Relaxed surfaces of Hf7SiO16 (P1)

Miller indices refer to the conventional cell with roughly a = 7.3 Å, b = 7.3 Å, c = 10.1 Å, alpha = 84.4°, beta = 84.3°, gamma = 86.5°. A slab's termination, or an adsorbate's site, needn't be the most stable one. Unless it was free, the lattice is the bulk crystal's, which may come from another functional.

A (11-1) slab (42 Hf, 96 O and 6 Si atoms), relaxed in r2SCAN+rVV10 with the first 48 atoms held:
144
Lattice="9.9969 0 0 -5.0123 11.9953 0 0 0 27.6646" pbc="T T F"
O -1.202 8.973 11.941
O -0.89 2.788 11.97
O 4.072 3.274 11.97
O 3.962 9.144 12.051
O 3.912 5.951 12.344
O 3.976 0.121 12.416
Hf 7.911 4.322 12.386
O -0.957 6.069 12.387
Hf 0.119 10.378 12.384
O 4.08 11.847 12.362
Si 2.829 4.423 12.505
Si 5.143 10.336 12.552
O 6.525 0.101 12.984
O 1.573 5.9 12.994
O 6.482 5.967 12.998
Hf 5.243 1.827 13.076
Hf -2.358 7.762 13.138
O -3.521 11.888 13.069
Hf 0.428 1.727 13.164
Hf 2.716 7.758 13.174
O 1.689 3.331 13.282
O -3.692 9.257 13.373
O 1.51 9.358 13.44
O 6.575 3.237 13.496
O 3.582 4.464 14.15
O 4.445 10.392 14.216
O -1.298 4.37 14.315
O -0.657 7.778 14.259
O -0.686 10.439 14.314
O 3.7 1.793 14.353
Hf 0.025 5.884 14.447
Hf 2.952 11.721 14.424
O 8.766 1.616 14.477
Hf 5.072 5.729 14.466
O 4.299 7.602 14.542
Hf -2.014 11.912 14.53
O 1.349 1.529 15.167
O 1.712 7.435 15.151
Hf 2.557 3.205 15.415
O -3.039 7.507 15.358
Hf 0.47 9.117 15.405
Hf 5.617 9.126 15.437
O 6.088 1.43 15.474
Hf 7.438 3.027 15.455
O 1.177 4.728 15.63
O 6.24 4.627 15.679
O 1.808 10.622 15.657
O -3.177 10.737 15.724
O 3.791 6.14 7.341
O 4.166 0.033 7.419
O 8.829 0.462 7.539
O -1.073 5.909 7.617
O 3.937 9.269 7.895
O 4.058 3.183 8.03
Hf 5.01 7.57 8.037
Hf 2.994 1.459 8.098
O -1.009 3.018 8.149
O -0.9 8.585 8.109
Si 7.974 1.627 8.414
Si -0.316 7.092 8.422
Hf 4.9 10.993 8.42
O 1.633 3.181 8.5
Hf 2.856 4.892 8.535
O -3.644 9.242 8.533
O 1.461 9.458 8.504
O 6.711 2.9 8.566
Hf 0.296 10.999 8.712
Hf 7.833 4.712 8.792
O 1.509 0.27 8.933
O 6.707 0.471 8.937
O 6.412 6.302 8.856
O 1.192 6.418 8.854
O 4.177 7.484 9.814
Hf -2.178 8.831 9.845
O 3.784 1.355 9.879
O 8.748 1.458 9.909
Hf 0.249 2.868 9.925
Hf 5.093 2.985 9.905
O 4.276 4.854 9.871
Hf 2.791 9.066 9.882
O -0.916 7.12 9.982
O -1.274 10.67 10.014
O 3.735 10.853 9.95
O -0.722 4.614 10.22
O 6.66 4.498 10.726
O 1.335 10.611 10.779
Hf 5.454 6.211 10.918
Hf 2.381 0.034 10.986
Hf 7.538 0.277 11.019
O 1.908 4.544 10.958
Hf 0.622 6.169 11.024
O -3.881 10.453 11.123
O 1.269 1.668 11.245
O 6.16 1.803 11.211
O 6.75 7.695 11.198
O 1.789 7.807 11.258
O 3.966 0.135 16.539
O 4.128 5.748 16.468
O -0.916 6.226 16.491
O 3.81 11.907 16.48
Hf 0.054 1.416 16.714
Hf 3.019 7.361 16.687
O 4.119 2.864 16.799
O -1.083 8.929 16.784
Si 5.129 1.35 16.94
O -1.065 3.15 16.909
Si -2.102 7.419 16.9
O 4.101 9.114 16.876
O 1.505 2.967 17.349
O -3.376 8.77 17.427
O 1.519 8.859 17.38
O 6.459 2.747 17.488
Hf 5.354 4.561 17.624
Hf 0.258 4.729 17.602
Hf 2.684 10.632 17.623
Hf -2.226 10.655 17.627
O 6.304 0.243 17.742
O 6.723 6.277 17.691
O 1.484 0.342 17.798
O 1.602 6.293 17.784
O 4.378 1.424 18.704
O -1.327 7.467 18.686
O 9.315 1.451 18.808
O 3.771 7.387 18.767
Hf 2.744 2.756 18.911
Hf 7.767 2.816 19.019
O 3.822 4.497 19.038
Hf 0.296 8.743 18.957
Hf 5.293 8.812 18.958
O -1.162 4.609 19.139
O -0.769 10.513 19.077
O 4.212 10.574 19.102
O -3.315 10.383 19.437
O 1.37 4.359 19.462
O 6.372 4.406 19.477
Hf 7.393 6.14 19.549
O 1.666 10.364 19.49
Hf 0.671 0.128 19.568
Hf 5.648 0.094 19.593
Hf 2.401 6.076 19.558
O 6.867 1.525 20.25
O 1.167 7.496 20.239
O 6.18 7.557 20.235
O 1.911 1.527 20.254

A (012) slab (42 Hf, 96 O and 6 Si atoms), relaxed in r2SCAN+rVV10 with the first 51 atoms held:
144
Lattice="7.2985 0 0 -0.0325 16.9809 0 0 0 27.9632" pbc="T T F"
O 2.699 4.524 11.797
O 0.229 5.334 11.869
O 4.462 1.605 12.015
O 2.895 12.718 11.979
O 0.575 0.785 12.233
Hf 0.949 3.494 12.303
O 0.415 9.56 12.275
O 4.225 10.399 12.339
Hf 0.922 11.792 12.303
Si 4.533 12.192 12.415
Hf 4.331 3.637 12.522
O 5.036 13.921 12.592
Hf 2.648 0.507 12.817
O 4.92 5.729 12.886
O 1.885 7.017 12.884
O 2.098 15.401 12.852
Hf 2.511 9.01 13.107
O 6.285 11.561 13.145
Hf 5.987 0.711 13.191
O 6.496 2.865 13.187
Hf 5.843 9.37 13.204
O 2.459 2.516 13.36
O 2.037 10.891 13.728
O 6.556 15.78 13.708
O 4.215 16.661 13.711
O 4.169 8.13 13.848
O 6.412 7.484 13.971
O 4.311 12.422 14.268
O 0.823 13.053 14.34
Hf 4.721 14.814 14.331
O 1.054 4.469 14.375
Si 4.899 6.598 14.406
O 4.5 3.564 14.524
Hf 0.796 6.52 14.497
Hf 0.947 15.116 14.522
O 1.634 0.107 14.689
O 1.482 8.526 14.822
O 3.405 5.921 15.101
O 5.845 10.006 15.133
O 5.844 1.251 15.157
Hf 6.498 3.462 15.18
O 6.119 5.542 15.324
Hf 6.363 12.032 15.28
Hf 2.505 12.208 15.285
O 2.96 14.448 15.314
Hf 2.683 3.465 15.36
O 6.051 14.07 15.669
O 0.887 2.535 15.927
O 3.165 10.423 16.094
O 0.696 11.233 16.166
O 3.394 1.636 16.276
O 2.021 14.885 7.101
O 2.237 6.604 7.519
O 7.246 3.815 7.745
O 3.927 12.556 7.746
O 4.114 4.818 7.77
O 4.559 7.747 7.996
O 0.155 12.251 7.964
Si 3.711 6.354 8.174
Hf 0.555 14.254 8.189
Hf 0.567 5.789 8.25
Hf 3.684 14.611 8.266
O 0.846 1.028 8.412
O 1.475 9.563 8.412
O 4.073 16.61 8.377
Hf 2.086 11.417 8.583
Hf 1.511 2.8 8.68
O 5.807 14.132 8.721
O 3.502 2.328 8.827
Hf 5.354 3.623 8.839
Hf 5.476 11.827 8.894
O 6.067 5.596 9.099
O 2.064 13.487 9.235
O 6.124 9.895 9.31
O 3.793 10.628 9.293
O 1.693 4.822 9.432
Si 4.015 0.822 9.481
O 5.599 1.49 9.517
Hf 4.332 8.766 9.745
O 3.77 6.491 9.897
O 0.521 7.131 9.907
O 0.568 15.494 9.866
Hf 0.543 9.202 10.132
Hf 0.089 0.551 10.231
O 3.917 14.761 10.268
O 1.215 11.165 10.39
O 0.688 2.625 10.457
O 2.819 0.369 10.585
O 5.241 4.08 10.759
O 5.278 12.348 10.791
O 2.579 8.528 10.946
Hf 5.924 14.574 10.866
Hf 5.885 6.111 11.069
Hf 2.063 6.312 11.058
Hf 2.16 14.463 11.144
O 5.623 8.136 11.207
O 5.843 16.503 11.185
O 0.336 13.582 11.533
O 4.948 7.508 16.427
O 1.049 6.756 16.546
Hf 1.451 0.706 16.599
Hf 1.41 9.405 16.586
O 0.881 15.5 16.588
O 4.685 16.323 16.712
Si 5.057 1.118 16.751
O 5.541 2.89 16.903
Hf 4.839 9.5 16.913
O 2.612 4.383 17.127
O 5.331 11.601 17.095
Hf 3.194 6.45 17.236
O 2.24 12.937 17.159
O 6.808 0.563 17.38
O 6.907 8.971 17.437
Hf 2.906 14.852 17.602
Hf 6.288 15.353 17.646
Hf 6.563 6.646 17.733
O 2.925 8.54 17.782
O 6.835 13.4 18.09
O 7.092 4.704 18.24
O 4.791 5.615 18.204
O 2.464 16.789 18.157
O 4.62 13.976 18.267
O 1.367 2.081 18.427
O 4.778 1.362 18.54
O 1.446 10.513 18.482
Si 5.3 12.396 18.576
Hf 5.243 3.622 18.744
Hf 1.152 12.591 18.78
Hf 1.656 4.27 18.859
O 2.231 6.077 18.996
O 4.983 9.325 19.046
O 3.842 11.717 19.295
O 1.971 14.276 19.263
Hf 7.085 0.981 19.485
Hf 2.867 1.301 19.471
O 6.906 7.455 19.462
Hf 7.105 9.44 19.482
Hf 3.058 9.852 19.512
O 6.492 11.553 19.532
O 6.39 16.084 19.458
O 3.353 3.318 19.695
O 6.443 2.792 20.062
O 1.41 0.775 20.652
O 1.518 9.419 20.675

A (-112) slab (42 Hf, 96 O and 6 Si atoms), relaxed in r2SCAN+rVV10 with the first 50 atoms held:
144
Lattice="10.6562 0 0 1.2799 14.1576 0 0 0 25.0445" pbc="T T F"
O 10.332 6.84 10.485
O 0.877 1.671 11.03
O 6.345 1.488 11.275
O 9.028 1.605 11.515
O 7.056 8.753 11.548
O 9.593 9.18 11.517
O 3.728 4.63 11.64
O 1.534 8.531 11.602
O 4.271 8.98 11.622
O 9.547 11.927 11.61
Hf 10.645 -0.001 11.738
O 3.599 1.643 11.658
O 8.937 4.598 11.691
Hf 6.071 6.923 11.743
Hf 5.287 3.232 11.764
Hf 10.587 3.302 11.801
O 6.391 4.926 11.777
Si 0.86 6.815 11.816
O 4.345 11.868 11.83
Hf 6.527 14.024 11.803
Hf 11.257 10.409 11.909
O 0.951 5.036 11.953
Hf 5.863 10.372 12.112
O 6.931 12.075 12.103
O 1.618 12.199 12.07
O 2.277 6.695 12.929
O 1.808 0.098 12.977
O 7.712 6.778 13.034
O 10.437 7.143 13.156
Hf 8.703 8.502 13.187
O 8.148 13.943 13.237
Hf 8.061 1.375 13.341
O 1.639 2.771 13.303
Hf 2.597 4.644 13.327
O 4.923 7.202 13.331
Hf 3.181 8.454 13.282
Si 2.887 1.448 13.387
O 6.754 2.985 13.439
Hf 7.893 4.756 13.424
Hf 8.56 11.92 13.4
Hf 3.213 12.144 13.436
O 9.696 0.095 13.513
O 4.282 0.298 13.477
O 2.185 10.254 13.512
O 4.108 3.017 13.595
O 9.476 3.118 13.621
O 7.469 10.123 13.693
O 10.121 10.373 13.652
O 4.994 10.379 14.015
O 6.195 5.21 14.56
O 7.343 12.293 7.396
O 2.022 12.052 7.654
O 4.475 5.768 7.875
O 1.806 5.243 8.03
O 3.698 0.947 8.063
O 9.059 0.972 8.107
O 9.886 5.473 8.141
O 5.025 12.139 8.092
O 0.993 1.485 8.176
O 6.935 4.763 8.213
O 1.935 8.506 8.233
O 7.269 8.727 8.154
O 6.351 1.701 8.337
Hf 0.772 3.497 8.302
Hf 1.078 10.459 8.328
Hf 6.607 10.69 8.3
O 10.212 12.174 8.255
Hf 6.476 13.846 8.312
Hf 5.917 6.992 8.429
O 4.75 8.63 8.383
O 10.128 8.629 8.411
Hf 11.772 13.751 8.371
Hf 0.659 6.894 8.674
Si 6.404 3.302 8.787
O 2.385 3.285 9.445
Hf 3.45 5.077 9.421
O 8.329 10.753 9.513
Hf 7.999 1.063 9.732
Hf 2.595 1.226 9.696
O 5.052 3.58 9.67
Hf 8.636 5.013 9.664
Hf 8.677 8.679 9.736
O 2.706 10.427 9.714
O 7.704 3.152 9.792
O 10.266 3.63 9.816
Hf 3.348 8.469 9.762
Hf 4.002 11.988 9.752
Si 9.47 12.055 9.818
O 8.215 13.407 9.767
O 7.555 6.801 9.877
O 2.696 13.616 9.858
O 10.853 10.846 10.018
O 2.209 6.658 10.125
O 4.83 6.746 10.148
O 5.657 10.7 10.059
O 5.429 13.716 10.118
O 10.71 13.609 10.156
O 1.049 4.984 15.038
O 3.686 5.255 14.979
O 2.955 1.342 15.13
O 8.967 5.242 15.12
O 9.651 12.473 15.103
O 4.213 12.769 15.05
O 3.624 8.231 15.227
O 9.084 8.253 15.199
O 6.909 12.063 15.186
O 1.728 12.227 15.218
Hf 5.282 3.538 15.265
O 8.435 1.415 15.367
Hf 5.199 6.803 15.382
Hf 10.595 6.77 15.426
O 1.016 8.528 15.449
Si 6.072 10.424 15.408
Hf 11.243 10.535 15.415
Hf 10.433 3.428 15.517
O 0.312 1.501 15.611
O 5.708 1.563 15.625
O 6.226 8.606 15.577
Hf 5.86 13.945 15.556
Hf 11.18 13.934 15.681
O 7.08 3.689 16.597
O 4.978 10.855 16.603
Hf 2.669 4.969 16.688
Si 8.201 5.089 16.66
O 6.915 6.331 16.713
Hf 7.895 8.204 16.692
O 7.508 10.256 16.722
Hf 3.382 12.117 16.698
Hf 8.538 12.09 16.699
Hf 1.949 1.291 16.787
Hf 2.553 8.267 16.803
Hf 7.252 1.372 16.867
O 4.157 3.658 16.918
O 1.48 3.283 17.009
O 1.345 6.621 17.007
O 2.291 10.301 16.955
O 10.089 10.787 16.982
O 9.418 3.995 17.142
O 9.214 6.604 17.127
O 7.393 13.793 17.075
O 3.921 6.691 17.166
O 2.084 13.774 17.162
O 4.628 13.947 17.227
O 9.852 13.945 17.271

A (100) slab (28 Hf, 64 O and 4 Si atoms), relaxed in r2SCAN+rVV10 with the first 39 atoms held:
96
Lattice="7.3129 0 0 0.9302 10.0392 0 0 0 28.6049" pbc="T T F"
O 3.092 6.662 11.592
Hf 0.46 0.661 11.704
Hf 1.081 5.568 11.715
O 6.654 4.661 11.976
O 7.107 9.544 12.126
O 4.323 4.035 12.587
O 0.641 2.436 12.653
O 4.699 9.113 12.819
Hf 2.649 2.948 12.948
O 1.009 7.13 13.097
Hf 2.964 8.192 13.101
Hf 6.102 3.093 13.19
Hf 6.395 7.898 13.341
O 4.501 1.688 13.401
O 1.726 4.711 13.512
O 1.142 0.032 13.702
O 4.839 6.597 13.851
O 5.934 4.356 14.754
O 6.355 9.248 14.831
O 2.338 2.169 14.857
O 6.881 1.811 14.98
O 2.669 7.627 14.999
Hf 1.541 5.964 15.052
O 6.925 6.771 15.235
Si 1.079 0.84 15.281
Hf 4.332 0.843 15.261
Si 5.072 5.775 15.414
O 3.479 5.072 15.602
O 2.61 0.005 15.765
O 0.996 4.429 16.28
O 1.261 9.623 16.26
O 4.603 2.475 16.434
Hf 6.662 3.259 16.491
O 4.837 7.245 16.524
Hf 6.992 8.378 16.618
Hf 2.75 3.396 16.783
O 1.11 1.956 16.94
Hf 3.1 8.393 16.912
O 5.628 5.04 16.968
O 5.752 8.82 7.431
O 5.472 3.979 7.653
O 6.727 6.386 7.731
O 2.351 6.866 7.731
O 6.619 1.145 7.757
O 1.972 1.506 7.756
Hf 3.711 0.204 8.037
Hf 1.069 5.473 8.001
O 2.881 9.307 8.241
O 2.953 4.337 8.305
Si 0.665 0.401 8.353
Si 4.484 4.86 8.564
O 0.546 3.754 9.025
Hf 6.426 7.83 9.03
Hf 6.182 2.62 9.088
O 8.068 9.031 9.082
O 4.201 1.764 9.199
O 4.477 6.422 9.23
Hf 2.326 2.726 9.528
Hf 2.644 7.728 9.528
O 0.723 1.322 9.785
O 1.028 6.438 9.835
O 4.988 9.244 9.843
O 4.914 4.156 10.006
O 5.956 1.868 11.149
O 2.208 4.048 11.078
O 2.416 9.021 11.234
O 6.185 7.115 11.321
Hf 4.465 0.457 11.428
O 2.71 1.539 11.401
Hf 4.837 5.598 11.431
O 1.42 7.182 17.242
O 5.85 10.033 17.181
O 2.798 4.733 18.379
O 6.403 2.762 18.489
Hf 5.26 6.209 18.545
O 3.043 9.679 18.488
O 3.057 2.265 18.643
O 6.519 7.824 18.603
Hf 4.874 1.284 18.711
O 3.547 7.292 18.848
Hf 1.109 1.258 19.136
Hf 1.64 6.308 19.233
O 7.136 5.405 19.267
O 6.638 0.361 19.412
O 5.195 9.984 20.011
O 4.834 4.975 20.064
Hf 6.489 3.726 20.216
Hf 3.136 3.764 20.175
O 1.072 2.99 20.337
Hf 6.783 8.707 20.344
Hf 3.521 8.823 20.346
O 1.417 7.971 20.423
O 4.872 2.571 20.623
O 1.721 0.445 20.871
O 2.238 5.352 20.865
O 5.21 7.799 21.113

A (-111) slab (42 Hf, 96 O and 6 Si atoms), relaxed in r2SCAN+rVV10 with the first 50 atoms held:
144
Lattice="10.6562 0 0 -4.0384 11.1899 0 0 0 28.2134" pbc="T T F"
O 3.599 6.624 11.781
O 1.053 6.909 11.966
O 4.358 1.777 12.09
O 9.6 1.981 12.119
O 6.269 6.958 12.168
Hf 2.723 3.045 12.33
Si 8.205 3.1 12.397
Si 6.178 8.689 12.599
Hf 0.733 8.815 12.564
O 6.957 4.382 12.734
O 1.416 4.542 12.931
O 6.852 10.385 12.938
O 1.718 10.612 12.956
O -1.23 4.523 13.089
O 4.138 4.611 13.146
O -1.067 10.804 13.098
O 4.256 11.027 13.062
Hf 7.915 6.152 13.348
Hf 2.555 6.227 13.475
O 7.595 8.224 13.618
O 2.374 8.27 13.743
Hf 9.958 0.88 13.821
Hf 4.564 0.78 14.002
O 8.247 2.415 14.017
O 5.099 8.577 13.975
O 3.045 2.29 14.206
O -0.415 8.578 14.159
Hf 3.365 9.857 14.433
O 5.632 2.4 14.531
O 0.319 2.528 14.539
Hf -2.157 9.781 14.507
O 0.857 6.3 14.697
Hf -0.031 4.49 14.841
Hf 5.228 4.344 14.861
O 6.325 6.049 14.871
O -1.647 6.084 15.136
O 0.885 0.228 15.293
O 3.58 6.075 15.284
O 6.17 0.046 15.424
O 8.822 0.296 15.464
Hf 7.26 1.844 15.713
O 3.695 0.187 15.81
Hf 1.914 2.044 15.818
Hf -0.089 7.605 15.943
Hf 5.267 7.55 15.886
O 1.789 4.194 16.048
O 6.849 3.815 16.196
O -1.739 8.869 16.247
O 3.708 8.915 16.209
O 6.371 9.153 16.432
O 6.921 5.17 7.473
O 1.382 5.149 7.67
O -0.251 11.157 7.652
O 5.042 10.72 7.76
Hf 7.938 0.945 8.446
O 6.664 2.503 8.433
Hf 6.05 6.674 8.354
Si 3.089 1.143 8.497
O 1.656 1.971 8.523
O -1.016 8.667 8.534
O 4.002 2.521 8.553
O 1.499 7.902 8.611
O 7.093 8.367 8.578
O 9.232 2.492 8.662
Si 0.979 6.339 8.699
O 4.484 8.281 8.712
Hf 2.388 3.895 9.004
Hf 7.727 4.093 9.002
Hf 0.388 9.79 9.12
O -0.48 6.148 9.447
Hf 5.814 9.737 9.367
O 6.137 0.299 9.601
O 4.643 5.972 9.575
O 7.361 6.118 9.765
O 0.556 0.053 9.862
O 2.047 5.852 9.869
O 3.338 0.396 9.981
Hf -2.019 7.715 9.961
Hf 3.207 7.586 10.073
O 8.757 0.357 10.163
Hf -0.189 1.919 10.258
Hf 5.315 2.191 10.264
O 0.84 3.694 10.334
O 6.143 3.968 10.288
O 3.615 3.779 10.687
O 2.168 9.224 10.823
O 8.811 3.875 10.866
O -0.548 9.241 10.958
O -3.195 8.974 11.098
O 4.958 9.143 11.308
Hf -2.129 10.773 11.319
Hf -0.108 5.263 11.438
Hf 3.222 10.957 11.381
Hf 5.239 5.36 11.455
O 7.061 1.903 11.619
O 1.47 1.556 11.755
O -1.577 6.701 11.79
O -1.107 3.924 16.484
O 4.205 4.095 16.547
Si 2.925 5.317 16.829
Hf 8.039 5.283 16.77
O 1.1 9.317 16.89
Si 0.772 11 16.927
Hf 6.042 11.083 16.956
O 0.324 1.647 17.34
O 1.667 6.703 17.296
O 5.532 1.267 17.408
O -1.139 6.789 17.536
O 6.804 6.85 17.492
O 8.295 1.657 17.611
O 2.837 1.977 17.622
O 4.172 6.756 17.56
Hf -2.571 8.43 18.069
Hf 2.858 8.465 18.051
O -0.384 10.818 18.22
O 4.603 10.379 18.262
Hf 4.516 2.939 18.359
Hf -0.862 2.993 18.422
O 2.997 4.73 18.479
O 0.401 4.563 18.557
O 5.74 4.565 18.631
O 8.39 4.687 18.707
O -3.333 10.467 18.72
Hf 0.271 6.563 19.133
O 2.133 10.431 19.18
Hf 7.463 0.837 19.336
Hf 2.141 0.923 19.255
Hf 5.553 6.565 19.254
O 1.486 8.06 19.53
O -1.049 8.282 19.483
O 6.824 8.094 19.686
O 4.257 8.164 19.676
O 0.687 2.286 19.817
O 6.012 2.259 19.775
Hf 0.267 9.818 19.786
Hf 1.776 4.013 19.901
Hf 5.532 9.726 19.86
O 8.58 2.534 20.047
O 3.309 2.58 19.996
Hf 7.069 3.974 20.035
O 1.029 5.623 20.748
O -1.015 11.011 20.676
O 4.52 11.085 20.77
O 6.298 5.602 20.854

A (-111) slab (70 Hf, 160 O and 10 Si atoms), relaxed in r2SCAN+rVV10 with the first 50 atoms held:
240
Lattice="10.6562 0 0 -4.0384 11.1899 0 0 0 37.1455" pbc="T T F"
O -1.739 8.869 16.247
O 6.371 9.153 16.432
O -0.98 4.021 16.556
O 4.262 4.226 16.585
O 0.931 9.202 16.634
Hf 8.041 5.29 16.796
Si 2.867 5.345 16.863
Hf 6.051 11.059 17.031
Si 0.84 10.934 17.065
O 1.619 6.627 17.2
O 5.553 1.44 17.404
O 0.419 1.667 17.422
O 6.735 6.787 17.397
O 2.956 2.082 17.528
O 8.29 1.859 17.564
O 4.088 6.768 17.555
O -1.2 6.856 17.612
Hf 2.578 8.396 17.814
Hf -2.783 8.472 17.941
O 2.257 10.468 18.084
O -2.964 10.515 18.209
Hf 4.62 3.124 18.287
O -0.239 10.822 18.441
Hf -0.774 3.025 18.468
O 2.91 4.659 18.483
O 4.903 10.823 18.625
O 8.363 4.534 18.672
Hf 2.066 0.912 18.899
Hf 7.2 0.836 18.973
O 0.294 4.645 18.997
O 5.637 4.772 19.005
O 6.176 8.545 19.163
Hf -0.11 6.588 19.327
Hf 5.287 6.735 19.307
O 0.987 8.294 19.337
O 3.671 8.329 19.602
O 6.204 2.472 19.759
O -1.758 8.32 19.75
O 0.832 2.291 19.89
O 3.484 2.54 19.93
Hf 1.922 4.088 20.179
O 9.013 2.432 20.276
Hf 7.232 4.289 20.284
Hf -0.071 9.795 20.352
Hf 5.229 9.849 20.409
O 7.107 6.438 20.514
O 1.511 6.06 20.662
O 3.58 11.114 20.713
O -1.629 11.16 20.675
O 5.071 0.208 20.898
O 6.845 5.149 7.5
O 1.365 5.147 7.713
O 4.936 10.688 7.739
O -0.387 11.138 7.667
O 6.578 2.471 8.431
Hf 5.884 6.607 8.36
Hf 7.844 0.919 8.465
Si 2.996 1.125 8.542
O 6.969 8.291 8.546
O -1.133 8.637 8.5
O 1.56 1.952 8.598
O 3.906 2.502 8.569
O 1.377 7.855 8.614
O 9.136 2.481 8.707
Si 0.839 6.302 8.718
O 4.379 8.227 8.731
Hf 7.611 4.069 9.042
Hf 2.322 3.902 9.078
Hf 0.27 9.749 9.091
Hf 5.724 9.703 9.319
O -0.656 6.092 9.373
O 4.415 5.844 9.514
O 6.108 0.228 9.599
O 7.118 6.092 9.835
O -3.483 11.127 9.825
Hf -2.144 7.651 9.915
O 3.308 0.395 10.023
O 1.811 5.841 9.996
O 8.738 0.32 10.147
Hf 3.088 7.524 10.07
Hf -0.191 1.824 10.165
Hf 5.22 2.095 10.27
O 0.707 3.65 10.315
O 6.011 3.894 10.31
O 3.486 3.717 10.752
O 2.075 9.16 10.815
O 8.631 3.959 10.919
O -0.672 9.191 10.911
O 7.343 8.889 11.117
O 4.872 9.165 11.288
Hf -2.204 10.689 11.372
Hf 3.226 10.837 11.394
Hf -0.178 5.236 11.453
Hf 5.155 5.328 11.456
O 7.009 1.836 11.556
O -1.685 6.69 11.71
O 1.389 1.474 11.775
O 3.595 6.695 11.809
O 9.56 2.038 12.015
O 4.374 1.747 12.117
O 0.881 6.899 12.117
O 6.148 6.917 12.234
Si 8.049 3.01 12.276
Hf 2.642 2.918 12.388
Si 6.159 8.656 12.526
Hf 0.64 8.825 12.509
O 6.875 4.345 12.802
O 1.405 4.508 12.885
O 6.833 10.405 12.915
O 1.716 10.613 12.916
O 4.096 4.607 13.14
O -1.05 10.746 13.116
O 4.246 11.026 13.084
O -1.185 4.669 13.155
Hf 7.889 6.141 13.319
Hf 2.504 6.224 13.448
O 7.547 8.215 13.642
Hf 9.954 0.95 13.726
O 2.317 8.29 13.726
O 8.235 2.417 13.937
Hf 4.595 0.767 14.002
O 5.075 8.591 13.962
O -0.44 8.566 14.166
O 3.073 2.249 14.251
Hf 3.358 9.823 14.432
O 5.639 2.389 14.548
O 0.336 2.543 14.522
Hf -2.189 9.754 14.527
O 0.878 6.282 14.747
Hf 5.229 4.342 14.821
Hf -0.035 4.506 14.839
O 6.319 6.04 14.902
O -1.667 6.116 15.166
O 0.901 0.231 15.295
O 3.566 6.086 15.28
O 6.203 0.048 15.414
O 8.874 0.362 15.451
Hf 7.291 1.853 15.671
O 3.722 0.179 15.828
Hf 1.901 2.041 15.818
Hf 5.264 7.545 15.847
Hf -0.095 7.601 15.919
O 1.793 4.184 16.07
O 6.862 3.807 16.196
O 3.712 8.926 16.227
O 4.299 6.28 20.999
O -1.085 6.466 21.055
O 10.281 0.264 21.164
Hf 2.654 7.566 21.238
Si -2.474 7.584 21.329
Si -0.433 2.014 21.524
Hf 4.773 2.118 21.456
O 6.927 8.879 21.698
O 0.227 3.69 21.873
O 5.736 3.916 21.857
O 1.387 9.063 21.889
O 2.943 4.088 22.009
O 8.274 4.316 21.997
O -1.259 8.985 22.009
O 4.125 9.136 22.131
Hf -2.747 10.65 22.268
Hf 2.567 10.721 22.428
O 1.012 1.537 22.588
O 6.417 1.558 22.686
Hf -0.728 5.368 22.73
Hf 4.528 5.325 22.789
O 9.173 1.907 22.954
O -2.448 6.871 22.957
O 2.983 6.792 23.102
O 3.741 1.963 23.169
Hf 7.41 3.134 23.364
O 5.628 6.873 23.447
Hf 1.939 3.083 23.469
O 0.303 6.994 23.451
Hf -0.073 8.98 23.743
O 0.896 10.794 23.702
Hf 5.242 8.808 23.834
O 6.396 10.523 24.009
O -1.611 10.593 23.997
O 6.064 4.485 24.32
O 0.836 4.655 24.276
O 3.587 10.557 24.349
O 8.78 4.749 24.382
O 3.55 4.699 24.554
Hf 7.222 6.297 24.676
Hf 1.881 6.492 24.761
Hf 4.174 1.019 24.933
Hf 9.38 0.951 24.905
O 1.685 8.652 24.968
O 7.767 2.248 25.144
O 6.834 8.231 25.178
O 2.474 2.279 25.271
O -1.136 8.405 25.366
O 4.133 8.491 25.419
O -0.091 2.449 25.565
Hf -2.624 9.809 25.612
Si 4.758 4.365 25.68
Si 2.779 9.725 25.688
O 5.181 2.692 25.849
Hf -0.591 4.424 25.918
O 5.468 5.828 26.18
O 0.289 6.188 26.21
O 1.734 11.17 26.2
O 3 0.093 26.408
O 0.322 0.139 26.525
O 8.347 6.049 26.572
O 2.805 6.511 26.552
O 8.444 0.41 26.664
Hf 1.571 1.714 26.985
Hf 7.141 1.97 27.126
O 3.682 4.206 27.065
Hf 4.548 7.467 27.249
O 8.686 3.588 27.28
Hf -0.85 7.539 27.327
O 3.008 9.274 27.32
O -2.297 9.148 27.54
O 0.401 9.091 27.477
O 5.66 9.142 27.644
O 0.723 3.899 27.702
Hf 0.412 11.114 28.004
O 6.27 3.832 28.182
Hf 2.186 5.436 28.19
Hf 5.679 11.167 28.302
O 5.669 1.436 28.408
O 3.129 1.592 28.372
Hf 7.582 5.368 28.368
Hf 4.389 3.179 28.601
O 6.078 6.761 28.618
O 0.367 1.486 28.679
O 0.727 6.814 28.708
Hf 1.827 8.531 28.78
O 8.443 1.544 28.887
Hf -0.923 3.091 28.906
O 3.364 7.129 28.904
Hf 7.101 8.503 28.933
O -2.019 7.103 28.995
O 3.131 4.331 29.564
O 1.169 10.172 29.619
O 8.733 4.495 29.773
O 6.49 10.134 29.834
